Relaxed crystal structures

La5Pb3Ge (P63/mcm), relaxed in r2SCAN:
{"group": "P6_3/mcm", "cell": {"a": 9.881, "c": 6.965}, "sites": [["La", "4d", "1/3", "2/3", 0], ["La", "6g", 0.2503, 0, 0.25], ["Pb", "6g", 0.6073, 0, 0.25], ["Ge", "2b", 0, 0, 0]]}

Ba6PtGeBi (P-6), relaxed in r2SCAN:
{"group": "P-6", "cell": {"a": 8.799, "c": 5.306}, "sites": [["Ba", "3j", 0.245, 0.9687, 0], ["Ba", "3k", 0.5875, 0.9912, 0.5], ["Ge", "1b", 0, 0, 0.5], ["Pt", "1c", "1/3", "2/3", 0], ["Bi", "1e", "2/3", "1/3", 0]]}

Ba6PtGeBi (P-6), relaxed in r2SCAN:
{"group": "P-6", "cell": {"a": 8.952, "c": 5.05}, "sites": [["Ba", "3j", 0.2413, 0.9839, 0], ["Ba", "3k", 0.5815, 0.9879, 0.5], ["Pt", "1b", 0, 0, 0.5], ["Ge", "1c", "1/3", "2/3", 0], ["Bi", "1e", "2/3", "1/3", 0]]}

Ba6PtGeP (C2), relaxed in r2SCAN:
{"group": "C2", "cell": {"a": 8.157, "b": 14.14, "c": 8.277, "beta": 109.21}, "sites": [["Ba", "4c", 0.2421, 0, 0.216], ["Ba", "4c", 0.2437, 0.3414, 0.216], ["Ba", "4c", 0.2318, 0.6713, 0.2186], ["Pt", "2a", 0, 0.505, 0], ["Ge", "2a", 0, 0.1711, 0], ["P", "2a", 0, 0.837, 0]]}

La5Pb2Ge2 (Cmce), relaxed in r2SCAN:
{"group": "Cmce", "cell": {"a": 16.211, "b": 8.394, "c": 8.425}, "sites": [["La", "4a", 0, 0, 0], ["La", "16g", 0.1314, 0.1747, 0.3278], ["Pb", "8d", 0.2083, 0, 0], ["Ge", "8f", 0, 0.1181, 0.6191]]}

Ac5Pb3Ge (P63/mcm), relaxed in r2SCAN:
{"group": "P6_3/mcm", "cell": {"a": 10.116, "c": 7.58}, "sites": [["Ac", "4d", "1/3", "2/3", 0], ["Ac", "6g", 0.2456, 0, 0.25], ["Pb", "6g", 0.6014, 0, 0.25], ["Ge", "2b", 0, 0, 0]]}

Tm5Pb3Ge (C2/m), relaxed in r2SCAN:
{"group": "C2/m", "cell": {"a": 8.033, "b": 15.132, "c": 7.984, "beta": 91.62}, "sites": [["Tm", "2a", 0, 0, 0], ["Tm", "2d", 0, 0.5, 0.5], ["Tm", "8j", 0.1533, 0.1283, 0.345], ["Tm", "8j", 0.3232, 0.1332, 0.8261], ["Pb", "4g", 0, 0.2076, 0], ["Pb", "4h", 0, 0.2927, 0.5], ["Ge", "4i", 0.1419, 0, 0.6415], ["Pb", "4i", 0.3608, 0, 0.1399]]}

La4LuPb3Ge (C2/m), relaxed in r2SCAN:
{"group": "C2/m", "cell": {"a": 8.458, "b": 16.131, "c": 8.484, "beta": 90.19}, "sites": [["Lu", "2a", 0, 0, 0], ["Lu", "2d", 0, 0.5, 0.5], ["La", "8j", 0.1582, 0.131, 0.3434], ["La", "8j", 0.3244, 0.1383, 0.828], ["Pb", "4g", 0, 0.1985, 0], ["Pb", "4h", 0, 0.2999, 0.5], ["Ge", "4i", 0.1472, 0, 0.6486], ["Pb", "4i", 0.3666, 0, 0.1354]]}

CaLa4Pb2GeBi (C2/m), relaxed in r2SCAN:
{"group": "C2/m", "cell": {"a": 8.562, "b": 16.166, "c": 8.6, "beta": 94.9}, "sites": [["Ca", "2a", 0, 0, 0], ["Ca", "2d", 0, 0.5, 0.5], ["La", "8j", 0.1608, 0.1356, 0.3417], ["La", "8j", 0.3161, 0.1363, 0.8233], ["Pb", "4g", 0, 0.204, 0], ["Pb", "4h", 0, 0.2949, 0.5], ["Ge", "4i", 0.1163, 0, 0.6168], ["Bi", "4i", 0.3608, 0, 0.1422]]}

SrLa4Pb2GeBi (C2/m), relaxed in r2SCAN:
{"group": "C2/m", "cell": {"a": 8.633, "b": 16.325, "c": 8.663, "beta": 94.57}, "sites": [["Sr", "2a", 0, 0, 0], ["Sr", "2d", 0, 0.5, 0.5], ["La", "8j", 0.1618, 0.136, 0.3411], ["La", "8j", 0.3153, 0.1372, 0.8228], ["Pb", "4g", 0, 0.2073, 0], ["Pb", "4h", 0, 0.2917, 0.5], ["Ge", "4i", 0.1143, 0, 0.6145], ["Bi", "4i", 0.3641, 0, 0.1382]]}

Pr4TmPb3Ge (Cmc21), relaxed in r2SCAN:
{"group": "Cmc2_1", "cell": {"a": 16.009, "b": 8.333, "c": 8.345}, "sites": [["Tm", "4a", 0, 0.7603, 0], ["Pr", "8b", 0.1332, 0.9271, 0.3342], ["Pr", "8b", 0.1351, 0.5901, 0.667], ["Pb", "8b", 0.2024, 0.7446, 0.0052], ["Ge", "4a", 0, 0.8913, 0.6438], ["Pb", "4a", 0, 0.616, 0.3646]]}

Tm5Pb3Ge (P63/mcm), relaxed in PBEsol:
{"group": "P6_3/mcm", "cell": {"a": 9.074, "c": 6.349}, "sites": [["Tm", "4d", "1/3", "2/3", 0], ["Tm", "6g", 0.2529, 0, 0.25], ["Pb", "6g", 0.608, 0, 0.25], ["Ge", "2b", 0, 0, 0]]}

Lu5Pb3Ge (Cmc21), relaxed in r2SCAN:
{"group": "Cmc2_1", "cell": {"a": 15.081, "b": 7.956, "c": 7.917}, "sites": [["Lu", "4a", 0, 0.7599, 0], ["Lu", "8b", 0.1295, 0.9226, 0.3386], ["Lu", "8b", 0.1319, 0.5979, 0.667], ["Pb", "8b", 0.2071, 0.7446, 0.0053], ["Ge", "4a", 0, 0.8956, 0.6464], ["Pb", "4a", 0, 0.6105, 0.3625]]}

Lu5Pb3Ge (C2/m), relaxed in r2SCAN:
{"group": "C2/m", "cell": {"a": 7.987, "b": 15.015, "c": 7.934, "beta": 91.84}, "sites": [["Lu", "2a", 0, 0, 0], ["Lu", "2d", 0, 0.5, 0.5], ["Lu", "8j", 0.1513, 0.1274, 0.3459], ["Lu", "8j", 0.3235, 0.133, 0.8261], ["Pb", "4g", 0, 0.2076, 0], ["Pb", "4h", 0, 0.2926, 0.5], ["Ge", "4i", 0.143, 0, 0.6421], ["Pb", "4i", 0.36, 0, 0.1405]]}
